Relaxed crystal structures

Sr2ZrO4 (I4/mmm), relaxed in PBE:
{"group": "I4/mmm", "cell": {"a": 4.15, "c": 12.808}, "sites": [["Sr", "4e", 0, 0, 0.3526], ["Zr", "2a", 0, 0, 0], ["O", "4c", 0, 0.5, 0], ["O", "4e", 0, 0, 0.1654]]}

Sr2CeO4 (I4/mmm), relaxed in PBE:
{"group": "I4/mmm", "cell": {"a": 4.42, "c": 12.902}, "sites": [["Sr", "4e", 0, 0, 0.3535], ["Ce", "2a", 0, 0, 0], ["O", "4c", 0, 0.5, 0], ["O", "4e", 0, 0, 0.1733]]}

Sr2HfO4 (I4/mmm), relaxed in PBE:
{"group": "I4/mmm", "cell": {"a": 4.127, "c": 12.808}, "sites": [["Sr", "4e", 0, 0, 0.3523], ["Hf", "2a", 0, 0, 0], ["O", "4c", 0, 0.5, 0], ["O", "4e", 0, 0, 0.1647]]}

Sr2ScO4 (I4/mmm), relaxed in PBE:
{"group": "I4/mmm", "cell": {"a": 4.113, "c": 12.683}, "sites": [["Sr", "4e", 0, 0, 0.3593], ["Sc", "2a", 0, 0, 0], ["O", "4c", 0, 0.5, 0], ["O", "4e", 0, 0, 0.1675]]}

Sr2SiO4 (I4/mmm), relaxed in PBE:
{"group": "I4/mmm", "cell": {"a": 3.744, "c": 12.307}, "sites": [["Sr", "4e", 0, 0, 0.3558], ["Si", "2a", 0, 0, 0], ["O", "4c", 0, 0.5, 0], ["O", "4e", 0, 0, 0.1469]]}
